Relaxed structures: Pnma GdAlO3(100) on P42/nmc HfO2(100)

1 cell of GdAlO3(100) on 2 of HfO2(100), with [001] along [001]; the film is strained by −1.2% and −3.7% in the plane and +2.4% along its normal. The learned potential PET-MAD placed the film on the substrate, for up to three pairs of terminations. DFT then relaxed up to 6 Å on each side of the interface, with the rest of the substrate held and the rest of the film rigid, and the same atoms of each slab alone.

The interface (14 Al, 14 Gd, 22 Hf and 86 O atoms), relaxed in r2SCAN+rVV10:
136
Lattice="0 5.1523 0 -7.1284 0 0 0 0 51.2" pbc="T T F"
O -5.346 0.911 6.596
O -1.782 0.911 6.596
O -5.348 3.343 6.661
O -1.783 3.343 6.661
Hf -3.565 2.046 6.936
Hf -0.001 2.046 6.936
Hf -5.346 4.676 8.2
Hf -1.782 4.676 8.2
O -7.127 0.693 8.448
O -3.563 0.693 8.448
O -3.565 3.313 8.495
O -0.001 3.313 8.495
O -5.348 4.135 10.261
O -1.784 4.135 10.261
O -5.346 1.568 10.417
O -1.782 1.568 10.417
Hf -7.126 2.522 10.427
Hf -3.562 2.522 10.427
Hf -5.346 0 12.1
Hf -1.782 0 12.1
O -3.564 1.038 12.1
O 0 1.038 12.1
O -3.564 3.615 12.1
O 0 3.615 12.1
O -5.346 1.538 13.882
O -1.782 1.538 13.882
Hf -3.564 2.576 13.882
Hf 0 2.576 13.882
O -5.346 4.114 13.882
O -1.782 4.114 13.882
Hf -5.346 0 15.665
Hf -1.782 0 15.665
O -3.564 1.038 15.665
O 0 1.038 15.665
O -3.564 3.615 15.665
O 0 3.615 15.665
O -5.346 1.538 17.447
O -1.782 1.538 17.447
Hf -3.564 2.576 17.447
Hf 0 2.576 17.447
O -5.346 4.114 17.447
O -1.782 4.114 17.447
Hf -5.346 0 19.229
Hf -1.782 0 19.229
O -3.564 1.038 19.229
O 0 1.038 19.229
O -3.564 3.615 19.229
O 0 3.615 19.229
O -1.782 1.563 20.933
Hf -7.123 2.534 20.941
Hf -3.57 2.535 20.942
O -5.346 1.564 20.955
O -1.783 4.112 21.044
O -5.346 4.152 21.036
O -3.545 0.85 22.781
O -0.018 0.85 22.782
O -7.055 3.479 22.823
O -3.639 3.478 22.825
Hf -5.346 4.92 23.008
Hf -1.782 4.856 22.983
Hf -3.481 2.228 24.394
Hf -0.081 2.229 24.394
O -5.345 1.279 24.531
O -1.781 1.097 24.558
O -1.782 3.61 24.614
O -5.35 3.806 24.86
O -3.418 2.332 26.518
O -0.146 2.331 26.518
Gd -5.347 3.402 27.003
O -1.783 0.403 27.399
O -5.346 1.03 27.548
Al -3.504 0.902 27.649
Al -0.061 0.902 27.648
Gd -1.782 3.376 27.703
O -6.857 4.437 28.563
O -3.837 4.437 28.564
O -3.288 1.865 29.155
O -0.276 1.865 29.154
Gd -5.346 0.727 29.913
O -1.783 3.778 30.092
Al -3.561 3.381 30.205
Al -0.003 3.381 30.204
O -5.346 2.995 30.319
Gd -1.781 0.85 30.551
O -6.84 4.877 31.348
O -3.85 4.879 31.351
O -3.271 2.301 31.809
O -0.296 2.303 31.804
Gd -5.35 3.44 32.646
O -1.771 0.375 32.829
Al -3.566 0.806 32.936
Al -0.001 0.806 32.936
O -5.36 1.238 33.042
Gd -1.781 3.325 33.224
O -6.806 4.442 34.074
O -3.867 4.464 34.07
O -3.241 1.867 34.5
O -0.303 1.889 34.502
Gd -5.346 0.747 35.351
O -1.796 3.813 35.532
Al -3.565 3.381 35.638
Al -0.001 3.382 35.638
O -5.335 2.95 35.744
Gd -1.786 0.865 35.928
O -6.827 4.875 36.776
O -3.89 4.899 36.777
O -3.264 2.3 37.207
O -0.325 2.322 37.203
Gd -5.35 3.44 38.052
O -1.771 0.375 38.236
Al -3.566 0.806 38.342
Al -0.001 0.806 38.343
O -5.36 1.238 38.448
Gd -1.781 3.325 38.63
O -6.82 4.432 39.442
O -3.876 4.435 39.438
O -3.258 1.869 39.913
O -0.316 1.871 39.916
Gd -5.35 0.758 40.694
O -1.785 3.807 40.947
Al -7.121 3.377 41.048
Al -3.577 3.377 41.047
O -5.349 2.947 41.161
Gd -1.785 0.916 41.37
O -6.84 4.924 42.081
O -3.859 4.923 42.08
O -3.279 2.294 42.647
O -0.291 2.294 42.648
Gd -5.349 3.382 43.518
Al -7.044 0.661 43.663
Al -3.654 0.662 43.662
O -1.786 0.616 43.792
O -5.349 1.237 43.993
Gd -1.785 3.467 44.03
O -6.999 4.278 44.654
O -3.699 4.279 44.654

The strained slab of Pnma GdAlO3(100) alone (14 Al, 14 Gd and 42 O atoms), relaxed in r2SCAN+rVV10:
70
Lattice="0 5.1523 0 -7.1284 0 0 0 0 32" pbc="T T F"
O -3.453 2.513 6.935
O -0.11 2.513 6.934
Gd -5.346 3.422 7.522
O -1.782 0.437 7.611
O -5.346 0.909 7.702
Al -3.49 0.989 7.923
Al -0.074 0.989 7.922
Gd -1.782 3.409 8.094
O -6.874 4.526 8.993
O -3.818 4.525 8.993
O -3.306 1.894 9.498
O -0.257 1.894 9.496
Gd -5.346 0.727 10.259
O -1.782 3.789 10.488
O -5.345 3.02 10.643
Al -3.557 3.409 10.578
Al -0.006 3.409 10.577
Gd -1.78 0.873 10.903
O -6.83 4.897 11.725
O -3.859 4.899 11.727
O -3.275 2.318 12.167
O -0.291 2.321 12.162
Gd -5.349 3.462 13.007
O -1.771 0.397 13.191
Al -3.565 0.828 13.297
Al -0.001 0.828 13.298
O -5.359 1.26 13.403
Gd -1.78 3.347 13.585
O -6.805 4.464 14.436
O -3.866 4.486 14.431
O -3.241 1.889 14.861
O -0.303 1.911 14.864
Gd -5.345 0.769 15.712
O -1.795 3.835 15.894
Al -3.564 3.403 16
Al 0 3.404 15.999
O -5.334 2.973 16.105
Gd -1.785 0.887 16.289
O -6.826 4.897 17.137
O -3.889 4.921 17.138
O -3.263 2.322 17.568
O -0.325 2.344 17.564
Gd -5.349 3.462 18.414
O -1.771 0.397 18.597
Al -3.565 0.828 18.704
Al -0.001 0.828 18.704
O -5.359 1.26 18.81
Gd -1.78 3.347 18.991
O -6.819 4.454 19.803
O -3.875 4.457 19.799
O -3.257 1.891 20.275
O -0.315 1.893 20.277
Gd -5.35 0.78 21.055
O -1.785 3.829 21.308
Al -7.12 3.399 21.409
Al -3.576 3.399 21.408
O -5.348 2.969 21.522
Gd -1.785 0.938 21.731
O -6.84 4.947 22.442
O -3.858 4.946 22.442
O -3.279 2.317 23.009
O -0.29 2.316 23.009
Gd -5.349 3.404 23.879
Al -7.043 0.683 24.024
Al -3.653 0.684 24.023
O -1.785 0.638 24.154
O -5.348 1.259 24.354
Gd -1.785 3.489 24.391
O -6.999 4.3 25.015
O -3.698 4.301 25.016
